Relaxed structures: I41/amd NbBO4(110) on P4/nmm BaHBr(101)

3 cells of NbBO4(110) on 2 of BaHBr(101), with [1-10] along [010]; the film is strained by +4.8% and +2.8% in the plane and −4.0% along its normal. The learned potential PET-MAD placed the film on the substrate, for up to three pairs of terminations. DFT then relaxed up to 6 Å on each side of the interface, with the rest of the substrate held and the rest of the film rigid, and the same atoms of each slab alone.

The interface (24 B, 20 Ba, 20 Br, 20 H, 24 Nb and 96 O atoms), relaxed in r2SCAN+rVV10:
204
Lattice="-9.0355 0 0 -4.5178 -8.6176 0 0 0 50.4" pbc="T T F"
Br -11.29 -5.458 7.109
Br -6.772 -5.458 7.109
H -6.773 -1.964 7.653
H -2.255 -1.964 7.653
Ba -9.03 -3.333 8.297
Ba -4.512 -3.333 8.297
Ba -11.293 -8.232 8.85
Ba -6.775 -8.232 8.85
H -9.035 -0.833 9.446
H -4.518 -0.833 9.446
Br -9.034 -6.162 10.234
Br -4.516 -6.162 10.234
Br -6.776 -2.986 10.858
Br -2.258 -2.986 10.858
H -11.295 -8.301 11.5
H -6.777 -8.301 11.5
Ba -9.036 -0.888 12.235
Ba -4.518 -0.888 12.235
Ba -11.294 -5.89 12.661
Ba -6.777 -5.89 12.661
H -9.036 -7.105 13.41
H -4.518 -7.105 13.41
Br -9.036 -3.772 14.01
Br -4.518 -3.772 14.01
Br -6.777 -0.637 14.733
Br -2.259 -0.637 14.733
H -11.294 -5.921 15.333
H -6.777 -5.921 15.333
Ba -9.036 -7.137 16.082
Ba -4.518 -7.137 16.082
Ba -6.777 -3.521 16.509
Ba -2.259 -3.521 16.509
H -9.036 -4.737 17.257
H -4.518 -4.737 17.257
Br -9.036 -1.403 17.858
Br -4.518 -1.403 17.858
Br -11.294 -6.886 18.58
Br -6.777 -6.886 18.58
H -6.777 -3.553 19.181
H -2.259 -3.553 19.181
Ba -9.036 -4.768 19.929
Ba -4.518 -4.768 19.929
Ba -6.736 -1.167 20.36
Ba -2.273 -1.193 20.37
H -9.008 -2.367 21.091
H -4.514 -2.395 21.203
Br -4.51 -7.674 21.573
Br -9.018 -7.63 21.644
Br -11.303 -4.533 22.4
Br -6.79 -4.483 22.563
H -6.626 -1.241 23.072
H -2.324 -1.248 23.117
Ba -8.975 -2.189 23.738
Ba -4.469 -2.526 24.049
Ba -6.788 -7.415 24.076
Ba -11.198 -7.486 24.184
H -4.478 -8.467 24.439
H -4.488 -0.065 24.918
Br -4.427 -5.687 25.612
Br -10.059 -4.466 25.735
O -7.494 -1.697 26.073
O -2.021 -0.148 26.296
O -7.781 -6.281 26.707
O -6.605 -4.114 26.823
O -3.593 -3.23 26.839
O -10.98 -6.986 26.869
B -7.229 -5.201 27.488
Nb -7.214 -7.901 27.646
Nb -2.769 -5.115 27.565
Nb -7.274 -2.485 27.619
B -11.517 -7.76 27.833
B -3.05 -2.487 27.815
O -8.232 -4.248 28.331
O -3.51 -1.239 28.26
O -6.54 -0.384 28.276
O -12.571 -6.999 28.401
O -6.363 -6.093 28.395
O -2.027 -3.263 28.416
O -8.852 -7.592 28.923
O -4.199 -4.709 28.947
O -5.71 -2.662 28.918
O -8.8 -1.862 28.86
O -5.762 -8.421 28.958
O -10.384 -5.553 28.969
B -9.57 -6.569 29.709
Nb -5.007 -6.572 29.747
Nb -9.536 -3.71 29.72
B -4.982 -3.695 29.711
Nb -5.028 -0.807 29.701
B -0.484 -0.843 29.688
O -13.205 -8.479 30.478
O -10.378 -7.569 30.483
O -8.74 -5.597 30.485
O -5.807 -4.668 30.488
O -4.172 -2.692 30.469
O -1.293 -1.819 30.484
O -3.558 -0.383 31.047
O -6.469 -7.007 31.076
O -3.559 -6.127 31.076
O -10.992 -4.137 31.078
O -8.066 -3.261 31.054
O -6.462 -1.268 31.054
Nb -11.791 -8.009 31.832
B -7.273 -8.008 31.83
Nb -7.273 -5.136 31.832
B -2.755 -5.135 31.83
B -7.273 -2.263 31.83
Nb -2.756 -2.264 31.832
O -8.084 -7.017 32.599
O -10.978 -6.125 32.596
O -3.566 -4.145 32.599
O -6.46 -3.253 32.596
O -8.084 -1.272 32.599
O -1.942 -0.38 32.596
O -10.344 -8.454 33.175
O -4.201 -7.561 33.179
O -5.826 -5.581 33.175
O -8.719 -4.689 33.179
O -10.344 -2.708 33.175
O -4.201 -1.816 33.179
Nb -9.532 -6.571 33.943
B -5.015 -6.571 33.943
B -9.533 -3.699 33.943
Nb -5.014 -3.698 33.943
B -5.015 -0.826 33.943
Nb -0.496 -0.826 33.943
O -8.737 -8.451 34.713
O -5.811 -7.566 34.711
O -4.219 -5.578 34.713
O -10.329 -4.694 34.711
O -8.737 -2.705 34.713
O -5.811 -1.821 34.711
O -10.995 -7.014 35.282
O -8.071 -6.129 35.285
O -6.477 -4.142 35.282
O -3.553 -3.256 35.285
O -1.959 -1.269 35.282
O -8.071 -0.384 35.285
B -11.791 -8.008 36.051
Nb -7.273 -8.009 36.053
B -7.273 -5.135 36.051
Nb -2.756 -5.136 36.053
Nb -7.273 -2.264 36.053
B -2.755 -2.263 36.051
O -12.601 -7.017 36.82
O -6.46 -6.125 36.817
O -8.084 -4.145 36.82
O -1.942 -3.253 36.817
O -3.566 -1.272 36.82
O -6.46 -0.38 36.817
O -5.826 -8.454 37.397
O -8.719 -7.561 37.4
O -10.344 -5.581 37.397
O -4.201 -4.689 37.4
O -5.826 -2.708 37.397
O -8.719 -1.816 37.4
B -9.533 -6.571 38.165
Nb -5.014 -6.571 38.164
Nb -9.532 -3.698 38.164
B -5.015 -3.699 38.165
Nb -5.014 -0.826 38.164
B -0.497 -0.826 38.165
O -13.261 -8.441 38.933
O -10.323 -7.574 38.929
O -8.744 -5.569 38.933
O -5.805 -4.702 38.929
O -4.226 -2.696 38.933
O -1.287 -1.829 38.929
O -6.483 -7.019 39.498
O -3.547 -6.123 39.501
O -11.001 -4.147 39.498
O -8.065 -3.251 39.501
O -6.483 -1.274 39.498
O -3.547 -0.378 39.501
Nb -11.792 -8.008 40.279
B -7.273 -8.007 40.252
Nb -7.274 -5.135 40.279
B -2.755 -5.135 40.252
B -7.273 -2.262 40.252
Nb -2.756 -2.263 40.279
O -8.092 -7.011 41.041
O -10.968 -6.133 41.037
O -3.575 -4.139 41.041
O -6.45 -3.26 41.037
O -8.092 -1.266 41.041
O -1.933 -0.388 41.037
O -10.459 -8.522 41.659
O -4.086 -7.492 41.662
O -5.941 -5.65 41.659
O -8.604 -4.619 41.662
O -10.459 -2.777 41.659
O -4.086 -1.746 41.662
Nb -9.531 -6.572 42.316
Nb -5.014 -3.7 42.316
Nb -0.496 -0.828 42.316
B -5.016 -6.571 42.537
B -9.534 -3.699 42.537
B -5.016 -0.826 42.537
O -9.022 -8.226 43.264
O -5.531 -7.791 43.257
O -4.504 -5.354 43.264
O -10.049 -4.918 43.257
O -9.022 -2.481 43.264
O -5.531 -2.046 43.257

The strained slab of I41/amd NbBO4(110) alone (24 B, 24 Nb and 96 O atoms), relaxed in r2SCAN+rVV10:
144
Lattice="-9.0355 0 0 -4.5178 -8.6176 0 0 0 30.24" pbc="T T F"
O -3.086 -4.792 6.599
O -7.261 -1.174 6.754
O -11.076 -7.418 7.071
O -7.781 -6.376 7.106
O -6.581 -4.131 7.219
O -2.026 -0.887 7.224
B -6.721 -0.072 7.439
B -7.255 -5.238 7.881
Nb -11.827 -5.779 7.95
Nb -7.252 -7.902 8.141
Nb -7.16 -2.549 8.11
B -2.454 -1.845 8.156
O -4.098 -7.067 8.542
O -8.275 -4.22 8.624
O -1.891 -2.995 8.618
O -3.615 -1.231 8.71
O -6.318 -0.572 8.691
O -6.522 -6.069 8.866
O -8.773 -7.595 9.336
O -10.324 -5.606 9.292
O -4.133 -4.742 9.347
O -8.69 -1.829 9.274
O -5.718 -2.793 9.366
O -5.889 -8.45 9.475
Nb -9.591 -3.669 10.036
B -9.541 -6.548 10.114
Nb -4.991 -6.534 10.127
B -4.892 -3.789 10.116
B -0.448 -0.823 10.123
Nb -4.992 -0.857 10.157
O -13.171 -8.467 10.848
O -10.334 -7.586 10.867
O -8.738 -5.572 10.86
O -5.741 -4.701 10.926
O -4.135 -2.715 10.868
O -1.233 -1.832 10.892
O -10.988 -4.139 11.427
O -8.047 -3.279 11.412
O -6.441 -1.294 11.45
O -3.535 -0.392 11.447
O -6.476 -7.004 11.477
O -3.51 -6.153 11.453
Nb -11.775 -8.016 12.22
B -7.257 -8.015 12.218
Nb -7.258 -5.144 12.22
B -2.739 -5.143 12.218
B -7.257 -2.27 12.218
Nb -2.74 -2.271 12.22
O -8.068 -7.025 12.987
O -10.962 -6.133 12.984
O -3.55 -4.152 12.987
O -6.444 -3.26 12.984
O -8.068 -1.28 12.987
O -1.926 -0.388 12.984
O -10.328 -8.461 13.563
O -4.185 -7.569 13.567
O -5.811 -5.589 13.563
O -8.703 -4.696 13.567
O -10.328 -2.716 13.563
O -4.185 -1.824 13.567
Nb -9.516 -6.579 14.331
B -4.999 -6.579 14.331
B -9.517 -3.706 14.331
Nb -4.998 -3.706 14.331
B -4.999 -0.834 14.331
Nb -0.481 -0.833 14.331
O -8.721 -8.458 15.101
O -5.795 -7.574 15.099
O -4.203 -5.585 15.101
O -10.313 -4.701 15.099
O -8.721 -2.713 15.101
O -5.796 -1.829 15.099
O -10.979 -7.022 15.669
O -8.055 -6.136 15.672
O -6.461 -4.149 15.669
O -3.537 -3.264 15.672
O -1.943 -1.277 15.669
O -8.055 -0.391 15.672
B -11.775 -8.015 16.439
Nb -7.258 -8.016 16.441
B -7.257 -5.143 16.439
Nb -2.74 -5.144 16.441
Nb -7.258 -2.271 16.441
B -2.739 -2.27 16.439
O -12.585 -7.025 17.208
O -6.444 -6.133 17.205
O -8.068 -4.152 17.208
O -1.926 -3.26 17.205
O -3.55 -1.28 17.208
O -6.444 -0.388 17.205
O -5.811 -8.461 17.784
O -8.703 -7.569 17.788
O -10.328 -5.589 17.784
O -4.185 -4.696 17.788
O -5.811 -2.716 17.784
O -8.703 -1.824 17.788
B -9.517 -6.579 18.552
Nb -4.998 -6.579 18.552
Nb -9.516 -3.706 18.552
B -4.999 -3.706 18.552
Nb -4.998 -0.833 18.552
B -0.481 -0.834 18.552
O -13.246 -8.449 19.321
O -10.307 -7.582 19.317
O -8.728 -5.576 19.321
O -5.789 -4.709 19.317
O -4.21 -2.704 19.321
O -1.271 -1.837 19.317
O -6.468 -7.027 19.886
O -3.531 -6.131 19.888
O -10.985 -4.154 19.886
O -8.049 -3.258 19.888
O -6.468 -1.282 19.886
O -3.531 -0.386 19.888
B -7.257 -8.015 20.64
B -2.739 -5.142 20.64
B -7.257 -2.27 20.64
Nb -11.776 -8.015 20.667
Nb -7.258 -5.143 20.667
Nb -2.741 -2.27 20.667
O -8.076 -7.019 21.428
O -10.952 -6.14 21.425
O -3.559 -4.146 21.428
O -6.434 -3.268 21.425
O -8.076 -1.274 21.428
O -1.917 -0.395 21.425
O -10.443 -8.53 22.047
O -4.07 -7.499 22.05
O -5.925 -5.657 22.047
O -8.588 -4.627 22.05
O -10.443 -2.785 22.047
O -4.07 -1.754 22.05
Nb -9.516 -6.58 22.703
Nb -4.998 -3.708 22.703
Nb -0.48 -0.835 22.703
B -5 -6.579 22.925
B -9.518 -3.706 22.925
B -5 -0.834 22.925
O -5.515 -7.798 23.644
O -10.033 -4.926 23.644
O -5.515 -2.053 23.644
O -9.006 -8.234 23.652
O -4.488 -5.361 23.652
O -9.006 -2.489 23.652
